Relaxed structures from a DFT study of S substituting for Ti at the metastable form of the coincidence interface of C54 TiSi2(001) with N-terminated wurtzite AlN(000-1)

They can include metastable forms and reference structures, such as a clean host or a free molecule. Learned potentials proposed many of the starting structures, and made any amorphous part.

A periodic cell (Al36N36SSi54Ti26), relaxed in r2SCAN with the first 30 atoms held:
153
Lattice="9.5153 0 0 4.7153 8.2648 0 0.8578 1.5843 25.1035" pbc="T T T"
N 3.264 2.288 20.747
N 4.846 5.055 20.742
N 11.171 5.067 20.727
N 8.016 5.071 20.821
N 9.573 7.799 20.839
N 6.41 7.801 20.876
N 6.425 2.31 20.958
N 9.617 2.317 20.951
N 12.746 7.788 20.97
Al 4.761 3.267 21.393
Al 11.278 3.281 21.377
Al 6.401 5.943 21.395
Al 12.765 5.861 21.38
Al 9.617 5.959 21.353
Al 7.999 8.756 21.404
Al 8.016 3.275 21.486
Al 11.121 8.715 21.503
Al 14.354 8.726 21.539
Si 3.304 4.128 23.579
Ti 5.778 2.685 23.942
Si 5.774 5.519 23.864
Si 10.285 5.495 23.869
Si 7.996 9.505 23.86
Ti 10.445 2.698 23.997
Si 8.1 3.957 23.974
Ti 8.064 6.863 24.004
Ti 12.829 6.898 23.989
Si 5.597 8.288 24.005
Si 10.604 8.311 23.977
Si 12.884 9.576 24.112
Si 3.64 1.822 0.908
Ti 10.84 3.214 0.855
Si 1.393 0.486 0.962
Si 6.09 0.475 1.005
Si 8.442 1.824 1.017
Ti 6.072 3.226 0.964
Si 3.732 4.613 0.956
Si 8.494 4.614 0.972
Si 6.012 5.961 0.998
Si 10.789 5.953 1.007
Ti 8.42 7.345 0.953
Ti 13.197 7.348 1.106
Si 3.784 0.503 3.083
Si 1.316 1.845 3.084
Si 6.083 1.837 3.114
Ti 3.736 3.21 3.089
Ti 8.482 3.236 3.128
Si 6.134 4.615 3.118
Si 10.898 4.581 3.079
Si 8.427 5.971 3.117
Ti 10.853 7.348 3.123
Ti 6.077 7.366 3.114
Si 8.531 0.505 3.161
Si 3.687 5.921 3.158
Ti 2.567 1.164 5.233
Si 4.955 2.57 5.225
Si 9.723 2.552 5.246
Si 2.534 3.917 5.206
Ti 9.688 5.313 5.223
Si 12.078 6.709 5.239
Si 9.609 8.018 5.235
Ti 7.31 1.182 5.255
Si 7.294 3.934 5.25
Ti 4.938 5.315 5.277
Si 7.337 6.735 5.257
Si 4.895 8.051 5.271
Ti 5.002 1.18 7.325
Si 2.596 2.58 7.316
Si 9.714 3.968 7.341
Ti 12.106 5.307 7.32
Ti 9.832 1.167 7.418
Si 7.344 2.566 7.375
Si 4.938 3.917 7.399
Ti 7.268 5.324 7.38
Si 9.65 6.732 7.433
Si 4.969 6.762 7.405
Si 12.099 8.045 7.369
Si 7.382 8.004 7.486
Si 3.791 2.086 9.323
Si 8.523 1.892 9.384
Si 8.508 4.549 9.402
Si 10.995 5.938 9.433
Si 10.762 8.505 9.444
Ti 10.869 3.259 9.451
Si 3.899 4.772 9.507
Ti 6.161 3.181 9.58
Si 6.104 6.198 9.584
Ti 13.161 7.45 9.651
Si 6.074 8.623 9.856
S 9.117 7.679 10.835
Si 6.926 0.986 11.53
Ti 4.166 3.22 11.488
Ti 8.313 3.209 11.547
Si 3.04 0.959 11.622
Si 6.823 5.252 11.611
Ti 9.628 5.588 11.572
Si 9.291 0.805 11.664
Si 12.379 5.568 11.723
Si 11.211 3.455 11.953
N 11.144 8.76 13.314
N 6.372 5.868 13.359
N 7.869 8.71 13.421
N 14.292 8.672 13.441
N 4.76 3.191 13.522
N 12.719 5.96 13.521
N 8.004 3.166 13.626
N 9.565 5.954 13.585
N 11.107 3.202 13.732
Al 9.54 7.814 13.898
Al 6.378 2.314 14.006
Al 4.79 5.007 14.017
Al 7.99 4.995 14.034
Al 6.345 7.712 13.952
Al 12.687 7.793 13.994
Al 9.532 2.234 14.121
Al 3.216 2.27 14.088
Al 11.122 5.075 14.138
N 6.394 2.27 15.924
N 4.806 5.045 15.925
N 7.964 5.038 15.945
N 6.358 7.768 15.873
N 9.554 7.831 15.852
N 12.705 7.811 15.899
N 9.566 2.241 16
N 3.226 2.262 15.973
N 11.154 5.051 16.009
Al 9.544 5.993 16.448
Al 4.825 3.193 16.469
Al 7.976 3.189 16.492
Al 11.147 3.188 16.495
Al 6.392 5.956 16.483
Al 12.744 5.984 16.485
Al 7.954 8.688 16.463
Al 11.126 8.725 16.497
Al 14.298 8.688 16.521
N 9.562 5.99 18.349
N 4.847 3.204 18.367
N 7.998 3.202 18.419
N 11.16 3.201 18.384
N 6.409 5.978 18.371
N 12.758 5.995 18.372
N 7.967 8.696 18.362
N 11.154 8.724 18.419
N 14.313 8.709 18.435
Al 3.249 2.281 18.878
Al 4.828 5.049 18.883
Al 7.995 5.055 18.918
Al 11.157 5.059 18.854
Al 9.558 7.802 18.94
Al 6.417 2.297 18.993
Al 9.593 2.292 18.992
Al 6.394 7.794 18.973
Al 12.735 7.797 19.015

A periodic cell (Al36N36SSi54Ti26), relaxed in r2SCAN with the first 30 atoms held:
153
Lattice="9.5153 0 0 4.7153 8.2648 0 0.8578 1.5843 25.1035" pbc="T T T"
N 3.264 2.288 20.747
N 4.846 5.055 20.742
N 11.171 5.067 20.727
N 8.016 5.071 20.821
N 9.573 7.799 20.839
N 6.41 7.801 20.876
N 6.425 2.31 20.958
N 9.617 2.317 20.951
N 12.746 7.788 20.97
Al 4.761 3.267 21.393
Al 11.278 3.281 21.377
Al 6.401 5.943 21.395
Al 12.765 5.861 21.38
Al 9.617 5.959 21.353
Al 7.999 8.756 21.404
Al 8.016 3.275 21.486
Al 11.121 8.715 21.503
Al 14.354 8.726 21.539
Si 3.304 4.128 23.579
Ti 5.778 2.685 23.942
Si 5.774 5.519 23.864
Si 10.285 5.495 23.869
Si 7.996 9.505 23.86
Ti 10.445 2.698 23.997
Si 8.1 3.957 23.974
Ti 8.064 6.863 24.004
Ti 12.829 6.898 23.989
Si 5.597 8.288 24.005
Si 10.604 8.311 23.977
Si 12.884 9.576 24.112
Si 3.582 1.788 0.897
Ti 10.783 3.177 0.861
Si 1.337 0.447 0.976
Si 6.046 0.434 1.018
Si 8.387 1.781 1.016
Ti 6.017 3.181 0.972
Si 3.675 4.575 0.97
Si 8.437 4.574 0.981
Si 5.953 5.919 0.994
Si 10.736 5.921 1.004
Ti 8.368 7.308 0.956
Ti 13.144 7.307 1.11
Si 3.631 0.464 3.095
Si 1.167 1.81 3.081
Si 5.927 1.787 3.133
Ti 3.59 3.162 3.095
Ti 8.328 3.193 3.132
Si 10.743 4.541 3.083
Si 5.983 4.575 3.133
Si 8.278 5.927 3.11
Ti 5.928 7.322 3.124
Ti 10.696 7.306 3.14
Si 8.373 0.463 3.173
Si 3.535 5.877 3.16
Ti 2.373 1.108 5.235
Si 9.536 2.489 5.246
Si 2.337 3.847 5.201
Ti 9.496 5.24 5.223
Si 7.142 6.642 5.25
Si 11.903 6.644 5.249
Ti 7.132 1.121 5.283
Si 4.781 2.505 5.277
Si 7.088 3.856 5.261
Ti 4.744 5.23 5.285
Si 4.692 7.976 5.262
Si 9.428 8.002 5.254
Si 2.364 2.568 7.335
Ti 11.863 5.239 7.324
Si 9.454 6.644 7.349
Ti 9.5 1.101 7.389
Si 7.045 2.523 7.409
Si 4.654 3.813 7.444
Si 9.426 3.875 7.356
Ti 7.034 5.266 7.402
Si 4.701 6.668 7.424
Si 7.003 7.954 7.388
Si 11.793 7.973 7.43
Ti 4.694 1.094 7.453
Si 8.211 1.831 9.388
Si 10.657 5.913 9.366
Si 3.245 1.729 9.517
Ti 10.535 3.126 9.502
Si 3.501 4.595 9.532
Si 8.311 4.602 9.469
Si 5.767 5.969 9.579
Ti 8.175 7.237 9.59
Si 10.567 8.496 9.578
Si 5.84 8.553 9.62
Ti 5.878 3.183 9.72
Ti 12.936 7.345 9.698
S 4.271 2.387 11.416
Ti 9.577 5.695 11.535
Si 9.373 0.825 11.568
Si 6.993 0.895 11.567
Ti 8.247 3.212 11.569
Si 6.983 5.492 11.585
Si 11.318 3.668 11.748
Si 12.362 5.805 11.684
Si 8.418 8.505 11.655
N 6.487 5.928 13.357
N 12.853 5.962 13.45
N 8.088 8.664 13.408
N 11.281 8.74 13.364
N 14.441 8.711 13.363
N 1.801 3.2 13.501
N 8.145 3.184 13.604
N 9.68 5.978 13.586
Al 6.479 7.746 13.939
Al 3.395 2.284 14.048
Al 9.715 2.268 14.05
N 4.97 3.205 13.955
Al 4.927 5.025 14.034
Al 8.092 5.021 14.028
Al 9.721 7.79 14.029
Al 12.852 7.8 13.986
Al 6.549 2.298 14.093
Al 11.252 5.057 14.075
N 3.273 2.238 15.948
N 9.693 2.266 15.937
N 8.051 5.045 15.938
N 4.898 5.13 15.946
N 6.465 7.795 15.853
N 9.665 7.831 15.918
N 12.819 7.812 15.885
N 6.573 2.235 15.992
N 11.254 5.039 15.957
Al 4.926 3.205 16.284
Al 8.1 3.196 16.503
Al 11.252 3.188 16.5
Al 6.48 5.984 16.49
Al 9.64 5.975 16.451
Al 12.832 5.994 16.49
Al 8.039 8.703 16.481
Al 11.25 8.719 16.538
Al 14.402 8.711 16.502
N 4.9 3.208 18.301
N 9.619 5.983 18.347
N 8.071 3.21 18.424
N 11.214 3.208 18.382
N 6.467 5.989 18.377
N 12.799 6 18.375
N 8.021 8.7 18.373
N 11.215 8.717 18.444
N 14.367 8.722 18.42
Al 3.316 2.295 18.863
Al 4.875 5.037 18.859
Al 8.044 5.059 18.92
Al 11.206 5.06 18.862
Al 9.608 7.8 18.939
Al 6.456 2.31 18.957
Al 9.648 2.297 19
Al 6.441 7.802 18.975
Al 12.789 7.798 19.021

A slab (Al36N36SSi54Ti26, net moment 5 μB), relaxed in r2SCAN with the first 30 atoms held:
153
Lattice="9.5153 0 0 4.7153 8.2648 0 0 0 36.88" pbc="T T F"
N 11.171 5.067 13.536
N 3.264 2.288 13.556
N 4.846 5.055 13.551
N 8.016 5.071 13.63
N 9.573 7.799 13.648
N 6.41 7.801 13.685
N 6.425 2.31 13.767
N 9.617 2.317 13.761
N 12.746 7.788 13.779
Al 3.284 0.491 14.213
Al 4.761 3.267 14.203
Al 11.278 3.281 14.186
Al 6.401 5.943 14.205
Al 12.765 5.861 14.19
Al 9.617 5.959 14.163
Al 6.406 0.45 14.312
Al 9.639 0.461 14.348
Al 8.016 3.275 14.295
Si 3.304 4.128 16.388
Si 3.281 1.24 16.669
Si 5.774 5.519 16.674
Si 10.285 5.495 16.679
Si 0.882 0.023 16.814
Si 5.889 0.046 16.786
Ti 5.778 2.685 16.751
Ti 10.445 2.698 16.806
Si 8.1 3.957 16.783
Ti 8.064 6.863 16.813
Ti 12.829 6.898 16.798
Si 8.169 1.311 16.921
N 3.279 0.467 6.529
N 8.025 3.222 6.5
N 12.767 5.977 6.546
N 6.453 0.467 6.555
N 9.625 0.471 6.556
N 4.849 3.222 6.575
N 11.195 3.221 6.565
N 6.425 5.976 6.559
N 9.597 5.973 6.577
Al 3.226 2.26 6.866
Al 6.496 2.332 6.88
Al 9.591 2.356 6.859
Al 7.979 5.007 6.864
Al 11.238 5.04 6.869
Al 4.817 5.105 6.87
Al 6.461 7.808 6.862
Al 9.531 7.844 6.881
Al 12.756 7.755 6.882
N 3.281 2.315 8.842
N 6.425 2.283 8.828
N 9.604 2.274 8.834
N 4.851 5.032 8.841
N 8.02 5.063 8.835
N 11.156 5.059 8.845
N 6.374 7.818 8.83
N 9.612 7.805 8.83
N 12.752 7.849 8.829
Al 3.273 0.463 9.231
Al 12.764 5.985 9.218
Al 6.458 0.47 9.345
Al 9.616 0.472 9.348
Al 4.858 3.212 9.316
Al 8.025 3.212 9.264
Al 11.183 3.213 9.252
Al 6.425 5.982 9.271
Al 9.59 5.978 9.311
N 3.276 0.451 11.196
N 4.869 3.21 11.234
N 11.181 3.212 11.206
N 6.431 5.987 11.211
N 9.585 5.987 11.223
N 12.77 5.998 11.188
N 6.461 0.472 11.289
N 9.614 0.469 11.295
N 8.021 3.211 11.253
Al 4.843 5.064 11.65
Al 11.184 5.06 11.63
Al 3.263 2.289 11.653
Al 8.007 5.061 11.694
Al 6.417 7.807 11.733
Al 9.57 7.811 11.714
Al 6.439 2.308 11.765
Al 9.615 2.31 11.755
Al 12.756 7.797 11.774
Si 4.468 3.388 18.82
Ti 11.666 4.776 18.781
Ti 4.54 0.64 18.874
Si 2.229 2.042 18.873
Si 6.928 2.028 18.921
Si 9.271 3.378 18.924
Ti 6.906 4.777 18.887
Si 4.563 6.162 18.875
Si 9.328 6.169 18.886
Si 6.841 7.52 18.902
Si 11.615 7.513 18.922
Ti 9.311 0.636 19.021
Ti 2.166 0.65 21.029
Si 4.581 2.056 21.009
Si 2.113 3.397 20.994
Si 6.874 3.386 21.035
Ti 4.53 4.762 21.023
Ti 9.28 4.787 21.037
Si 11.697 6.137 21.013
Si 6.933 6.171 21.031
Si 9.241 7.517 21.035
Ti 6.932 0.636 21.055
Si 9.323 2.058 21.067
Si 4.481 7.476 21.069
Si 0.95 1.319 23.15
Ti 3.345 2.715 23.145
Si 10.524 4.103 23.149
Si 5.688 1.324 23.167
Ti 8.101 2.72 23.163
Si 5.749 4.091 23.173
Si 3.302 5.449 23.169
Si 8.057 5.462 23.158
Ti 5.71 6.833 23.166
Ti 10.47 6.835 23.17
Si 8.109 8.233 23.157
Si 12.87 8.233 23.18
Si 3.369 1.32 25.269
Si 8.068 1.307 25.264
Ti 10.489 2.701 25.278
Si 3.324 4.095 25.317
Si 8.109 4.129 25.269
Si 5.675 5.428 25.283
Si 10.478 5.442 25.323
Ti 8.071 6.841 25.315
Ti 12.855 6.851 25.324
Si 10.47 8.235 25.312
Si 5.714 8.259 25.266
Ti 5.728 2.7 25.353
Si 9.173 3.328 27.322
Si 4.538 3.629 27.347
Ti 9.258 0.651 27.42
Si 2.132 1.759 27.354
Si 6.728 7.523 27.437
Si 11.594 7.58 27.441
Ti 4.49 0.578 27.498
Ti 6.918 4.808 27.492
Si 9.323 6.112 27.456
Si 4.609 6.152 27.484
Si 6.922 1.944 27.569
Ti 11.601 4.724 27.563
Si 10.436 2.533 29.321
Si 3.342 2.785 29.261
Si 7.98 6.906 29.341
Si 12.82 6.589 29.367
S 6.796 3.302 29.502
Ti 9.001 4.578 29.516
Ti 10.427 7.112 29.632
Si 5.219 1.474 29.887
Si 11.488 4.706 30.257

A slab (Al36N36Si54Ti27, net moment 6.2 μB), relaxed in r2SCAN with the first 30 atoms held:
153
Lattice="9.5153 0 0 4.7153 8.2648 0 0 0 36.88" pbc="T T F"
N 11.171 5.067 13.536
N 3.264 2.288 13.556
N 4.846 5.055 13.551
N 8.016 5.071 13.63
N 9.573 7.799 13.648
N 6.41 7.801 13.685
N 6.425 2.31 13.767
N 9.617 2.317 13.761
N 12.746 7.788 13.779
Al 3.284 0.491 14.213
Al 4.761 3.267 14.203
Al 11.278 3.281 14.186
Al 6.401 5.943 14.205
Al 12.765 5.861 14.19
Al 9.617 5.959 14.163
Al 6.406 0.45 14.312
Al 9.639 0.461 14.348
Al 8.016 3.275 14.295
Si 3.304 4.128 16.388
Si 3.281 1.24 16.669
Si 5.774 5.519 16.674
Si 10.285 5.495 16.679
Si 0.882 0.023 16.814
Si 5.889 0.046 16.786
Ti 5.778 2.685 16.751
Ti 10.445 2.698 16.806
Si 8.1 3.957 16.783
Ti 8.064 6.863 16.813
Ti 12.829 6.898 16.798
Si 8.169 1.311 16.921
N 3.279 0.467 6.53
N 8.025 3.222 6.501
N 12.767 5.977 6.547
N 6.453 0.467 6.555
N 9.625 0.471 6.556
N 4.849 3.222 6.576
N 11.194 3.221 6.565
N 6.425 5.976 6.56
N 9.597 5.973 6.578
Al 3.225 2.26 6.866
Al 6.496 2.332 6.88
Al 9.591 2.357 6.86
Al 7.979 5.007 6.864
Al 11.238 5.04 6.869
Al 4.817 5.105 6.87
Al 6.461 7.808 6.862
Al 9.531 7.844 6.882
Al 12.756 7.755 6.883
N 3.281 2.315 8.842
N 6.425 2.283 8.828
N 9.604 2.274 8.834
N 4.851 5.032 8.842
N 8.02 5.063 8.835
N 11.156 5.059 8.845
N 6.374 7.818 8.831
N 9.612 7.805 8.83
N 12.752 7.85 8.829
Al 3.273 0.463 9.231
Al 12.764 5.985 9.218
Al 6.458 0.47 9.345
Al 9.615 0.472 9.348
Al 4.858 3.212 9.316
Al 8.025 3.212 9.264
Al 11.183 3.213 9.252
Al 6.425 5.982 9.271
Al 9.59 5.978 9.312
N 3.276 0.451 11.196
N 4.869 3.21 11.234
N 11.181 3.212 11.206
N 6.431 5.987 11.211
N 9.585 5.987 11.224
N 12.77 5.998 11.188
N 6.461 0.472 11.289
N 9.614 0.469 11.295
N 8.021 3.211 11.253
Al 4.843 5.064 11.65
Al 11.184 5.06 11.629
Al 3.262 2.289 11.653
Al 8.007 5.061 11.694
Al 6.417 7.807 11.733
Al 9.57 7.812 11.714
Al 6.439 2.308 11.764
Al 9.615 2.31 11.755
Al 12.756 7.797 11.775
Si 4.471 3.389 18.814
Ti 11.666 4.775 18.781
Ti 4.54 0.639 18.87
Si 2.229 2.039 18.872
Si 6.93 2.029 18.921
Si 9.271 3.377 18.926
Ti 6.906 4.778 18.889
Si 4.563 6.165 18.871
Si 9.324 6.167 18.886
Si 6.84 7.519 18.904
Si 11.615 7.514 18.917
Ti 9.311 0.637 19.021
Ti 6.935 0.632 21.048
Ti 2.161 0.651 21.031
Si 4.576 2.055 21.002
Si 2.114 3.394 20.996
Si 6.874 3.385 21.039
Ti 4.533 4.761 21.012
Ti 9.278 4.785 21.04
Si 11.701 6.134 21.006
Si 6.933 6.173 21.04
Si 9.239 7.523 21.025
Si 9.322 2.054 21.078
Si 4.482 7.474 21.072
Si 5.696 1.332 23.137
Ti 3.351 2.719 23.146
Ti 10.464 6.82 23.145
Si 8.101 8.22 23.144
Si 0.953 1.323 23.168
Ti 8.101 2.727 23.177
Si 5.754 4.12 23.172
Si 10.526 4.085 23.155
Si 3.3 5.433 23.158
Si 8.049 5.447 23.172
Ti 5.701 6.827 23.183
Si 12.868 8.229 23.169
Si 3.338 1.299 25.237
Si 10.474 8.236 25.237
Si 8.076 1.313 25.288
Ti 5.701 2.714 25.29
Ti 10.464 2.704 25.317
Si 3.361 4.117 25.334
Si 8.103 4.123 25.35
Si 10.46 5.412 25.302
Ti 8.098 6.838 25.301
Ti 12.861 6.825 25.297
Si 5.7 8.243 25.287
Si 5.683 5.426 25.351
Si 11.624 7.572 27.336
Ti 4.498 0.576 27.392
Si 2.237 1.881 27.369
Si 6.859 2.005 27.368
Si 9.378 6.156 27.44
Si 6.79 7.528 27.405
Ti 9.34 0.688 27.453
Si 4.48 3.347 27.524
Si 9.187 3.366 27.491
Si 4.563 6.204 27.527
Ti 11.623 4.717 27.562
Ti 6.924 4.789 27.591
Si 8.011 6.821 29.314
Si 10.547 2.457 29.393
Si 12.974 7.571 29.414
Si 5.356 2.075 29.472
Ti 8.021 2.109 29.54
Ti 10.429 7.53 29.524
Ti 9.434 4.779 29.6
Si 3.19 3.421 29.718
Si 11.906 5.558 30.256

A slab (Al36N36SSi54Ti26, net moment 5 μB), relaxed in r2SCAN with the first 30 atoms held:
153
Lattice="9.5153 0 0 4.7153 8.2648 0 0 0 36.88" pbc="T T F"
N 11.171 5.067 13.536
N 3.264 2.288 13.556
N 4.846 5.055 13.551
N 8.016 5.071 13.63
N 9.573 7.799 13.648
N 6.41 7.801 13.685
N 6.425 2.31 13.767
N 9.617 2.317 13.761
N 12.746 7.788 13.779
Al 3.284 0.491 14.213
Al 4.761 3.267 14.203
Al 11.278 3.281 14.186
Al 6.401 5.943 14.205
Al 12.765 5.861 14.19
Al 9.617 5.959 14.163
Al 6.406 0.45 14.312
Al 9.639 0.461 14.348
Al 8.016 3.275 14.295
Si 3.304 4.128 16.388
Si 3.281 1.24 16.669
Si 5.774 5.519 16.674
Si 10.285 5.495 16.679
Si 0.882 0.023 16.814
Si 5.889 0.046 16.786
Ti 5.778 2.685 16.751
Ti 10.445 2.698 16.806
Si 8.1 3.957 16.783
Ti 8.064 6.863 16.813
Ti 12.829 6.898 16.798
Si 8.169 1.311 16.921
N 3.279 0.467 6.531
N 8.025 3.222 6.502
N 12.767 5.977 6.549
N 6.453 0.467 6.555
N 9.625 0.472 6.557
N 4.849 3.222 6.578
N 11.194 3.221 6.565
N 6.425 5.976 6.56
N 9.597 5.973 6.578
Al 3.226 2.26 6.867
Al 6.496 2.332 6.881
Al 9.592 2.356 6.861
Al 7.978 5.008 6.864
Al 11.238 5.04 6.87
Al 4.819 5.106 6.871
Al 6.461 7.807 6.862
Al 9.531 7.844 6.882
Al 12.757 7.755 6.883
N 3.281 2.316 8.843
N 6.425 2.283 8.829
N 9.604 2.274 8.835
N 4.85 5.032 8.843
N 8.02 5.062 8.836
N 11.156 5.059 8.846
N 6.374 7.819 8.832
N 9.612 7.805 8.831
N 12.752 7.85 8.83
Al 3.273 0.463 9.231
Al 12.764 5.986 9.218
Al 6.458 0.469 9.345
Al 9.616 0.472 9.349
Al 4.858 3.212 9.317
Al 8.026 3.212 9.265
Al 11.183 3.213 9.253
Al 6.425 5.982 9.269
Al 9.59 5.978 9.312
N 3.277 0.451 11.197
N 4.869 3.21 11.234
N 11.181 3.212 11.207
N 6.431 5.987 11.211
N 9.585 5.987 11.224
N 12.77 5.998 11.188
N 6.461 0.472 11.29
N 9.614 0.469 11.295
N 8.02 3.211 11.254
Al 4.843 5.064 11.65
Al 11.184 5.061 11.629
Al 3.262 2.289 11.653
Al 8.006 5.062 11.694
Al 6.417 7.807 11.732
Al 9.57 7.811 11.715
Al 6.439 2.308 11.765
Al 9.615 2.309 11.755
Al 12.756 7.797 11.775
Si 4.468 3.389 18.814
Ti 11.666 4.775 18.779
Ti 4.539 0.638 18.87
Si 2.23 2.041 18.876
Si 6.926 2.028 18.919
Si 9.272 3.379 18.926
Ti 6.906 4.779 18.888
Si 4.562 6.165 18.87
Si 9.328 6.17 18.888
Si 6.842 7.52 18.906
Si 11.611 7.512 18.918
Ti 9.311 0.638 19.023
Ti 6.933 0.635 21.046
Ti 2.161 0.651 21.035
Si 4.576 2.058 21
Si 2.114 3.394 20.998
Si 6.881 3.383 21.035
Ti 4.532 4.762 21.01
Ti 9.28 4.785 21.042
Si 11.701 6.135 21.003
Si 6.937 6.168 21.044
Si 9.23 7.524 21.033
Si 9.323 2.057 21.079
Si 4.481 7.474 21.072
Si 5.678 1.32 23.137
Ti 10.466 6.825 23.147
Si 0.948 1.324 23.167
Ti 3.349 2.712 23.153
Ti 8.102 2.723 23.18
Si 5.754 4.103 23.15
Si 10.529 4.101 23.16
Si 3.307 5.44 23.156
Si 8.059 5.444 23.182
Ti 5.71 6.839 23.177
Si 8.107 8.241 23.167
Si 12.866 8.237 23.168
Si 3.311 1.346 25.329
Si 8.064 1.321 25.299
Ti 5.715 2.711 25.284
Ti 10.495 2.7 25.311
Si 3.357 4.101 25.313
Si 5.736 5.424 25.287
Si 10.471 5.451 25.308
Ti 8.077 6.849 25.314
Ti 12.865 6.847 25.288
Si 10.452 8.228 25.25
Si 5.702 8.258 25.291
Si 8.132 4.084 25.357
Si 11.57 7.566 27.332
Si 6.755 1.872 27.412
Si 9.376 3.377 27.443
Si 4.614 3.624 27.362
Si 4.675 6.136 27.427
Si 6.755 7.554 27.433
Ti 4.507 0.556 27.458
Ti 9.206 0.606 27.471
Si 2.094 1.832 27.487
Ti 11.671 4.827 27.521
Si 9.319 6.133 27.458
Ti 6.981 4.821 27.562
Si 3.396 2.86 29.234
Si 8.052 2.41 29.258
Si 12.899 6.752 29.284
Si 7.948 6.932 29.429
Ti 10.425 7.178 29.535
Si 5.502 1.635 29.625
Ti 9.209 4.651 29.573
S 6.854 5.192 30.089
Si 11.793 4.88 30.195

A slab (Al36N36SSi54Ti26, net moment 5 μB), relaxed in r2SCAN with the first 30 atoms held:
153
Lattice="9.5153 0 0 4.7153 8.2648 0 0 0 36.88" pbc="T T F"
N 11.171 5.067 13.536
N 3.264 2.288 13.556
N 4.846 5.055 13.551
N 8.016 5.071 13.63
N 9.573 7.799 13.648
N 6.41 7.801 13.685
N 6.425 2.31 13.767
N 9.617 2.317 13.761
N 12.746 7.788 13.779
Al 3.284 0.491 14.213
Al 4.761 3.267 14.203
Al 11.278 3.281 14.186
Al 6.401 5.943 14.205
Al 12.765 5.861 14.19
Al 9.617 5.959 14.163
Al 6.406 0.45 14.312
Al 9.639 0.461 14.348
Al 8.016 3.275 14.295
Si 3.304 4.128 16.388
Si 3.281 1.24 16.669
Si 5.774 5.519 16.674
Si 10.285 5.495 16.679
Si 0.882 0.023 16.814
Si 5.889 0.046 16.786
Ti 5.778 2.685 16.751
Ti 10.445 2.698 16.806
Si 8.1 3.957 16.783
Ti 8.064 6.863 16.813
Ti 12.829 6.898 16.798
Si 8.169 1.311 16.921
N 3.279 0.467 6.53
N 8.024 3.222 6.501
N 12.767 5.977 6.547
N 6.453 0.467 6.555
N 9.625 0.472 6.556
N 4.848 3.222 6.576
N 11.194 3.221 6.564
N 6.425 5.976 6.559
N 9.597 5.973 6.577
Al 3.225 2.26 6.866
Al 6.496 2.332 6.88
Al 9.592 2.357 6.859
Al 7.979 5.006 6.864
Al 11.238 5.039 6.869
Al 4.817 5.105 6.871
Al 6.461 7.809 6.862
Al 9.531 7.844 6.882
Al 12.756 7.755 6.883
N 3.281 2.316 8.842
N 6.425 2.283 8.828
N 9.604 2.274 8.834
N 4.851 5.032 8.841
N 8.019 5.063 8.835
N 11.156 5.06 8.846
N 6.374 7.817 8.83
N 9.612 7.805 8.83
N 12.752 7.85 8.829
Al 3.273 0.463 9.231
Al 12.764 5.986 9.217
Al 6.458 0.47 9.345
Al 9.615 0.472 9.348
Al 4.858 3.212 9.316
Al 8.025 3.212 9.264
Al 11.183 3.213 9.251
Al 6.425 5.982 9.272
Al 9.59 5.978 9.312
N 3.276 0.451 11.196
N 4.869 3.21 11.234
N 11.181 3.212 11.205
N 6.431 5.987 11.212
N 9.585 5.987 11.224
N 12.771 5.998 11.187
N 6.461 0.472 11.289
N 9.614 0.469 11.295
N 8.021 3.211 11.253
Al 11.184 5.06 11.629
Al 3.262 2.289 11.653
Al 4.843 5.064 11.65
Al 8.007 5.061 11.694
Al 6.417 7.807 11.733
Al 9.57 7.812 11.714
Al 6.439 2.308 11.765
Al 9.615 2.31 11.755
Al 12.756 7.797 11.774
Si 4.469 3.39 18.815
Ti 11.666 4.774 18.78
Ti 4.54 0.64 18.872
Si 2.229 2.043 18.875
Si 6.927 2.031 18.918
Si 9.269 3.378 18.926
Ti 6.906 4.781 18.888
Si 4.564 6.165 18.872
Si 9.328 6.17 18.889
Si 6.841 7.519 18.907
Si 11.615 7.513 18.917
Ti 9.311 0.637 19.022
Ti 6.936 0.635 21.043
Ti 2.166 0.653 21.035
Si 4.574 2.06 21.001
Si 2.108 3.399 20.999
Si 6.881 3.382 21.033
Ti 4.532 4.763 21.014
Ti 9.278 4.787 21.044
Si 11.696 6.138 21.004
Si 6.938 6.17 21.049
Si 9.233 7.523 21.03
Si 9.332 2.055 21.076
Si 4.489 7.474 21.074
Si 5.69 1.32 23.137
Si 5.755 4.095 23.146
Si 0.952 1.309 23.169
Ti 3.341 2.717 23.152
Ti 8.111 2.722 23.17
Si 10.518 4.116 23.157
Si 8.059 5.443 23.189
Si 3.307 5.46 23.152
Ti 5.714 6.832 23.194
Ti 10.462 6.833 23.152
Si 8.104 8.237 23.165
Si 12.866 8.226 23.163
Si 3.327 1.325 25.301
Si 8.121 1.31 25.268
Ti 5.73 2.695 25.274
Ti 10.503 2.711 25.277
Si 3.335 4.135 25.289
Si 8.14 4.079 25.341
Si 5.735 5.396 25.3
Si 10.443 5.477 25.336
Ti 12.862 6.849 25.297
Ti 8.078 6.862 25.312
Si 5.738 8.241 25.323
Si 10.475 8.249 25.256
Si 6.915 1.807 27.342
Si 2.108 1.835 27.407
Si 4.546 3.482 27.352
Si 9.424 3.458 27.405
Si 4.721 6.185 27.394
Si 9.29 6.214 27.445
Si 11.523 7.575 27.41
Ti 9.243 0.619 27.486
Ti 4.563 0.707 27.472
Ti 6.931 4.637 27.549
Ti 11.722 4.817 27.516
Si 6.892 7.597 27.57
Si 8.219 2.522 29.217
Si 3.181 2.777 29.238
Si 12.864 6.864 29.228
Si 5.7 2.454 29.373
Ti 4.735 4.804 29.584
Ti 9.241 4.86 29.579
Si 6.847 6.302 29.584
Si 11.761 4.909 30.18
S 8.426 6.433 31.036
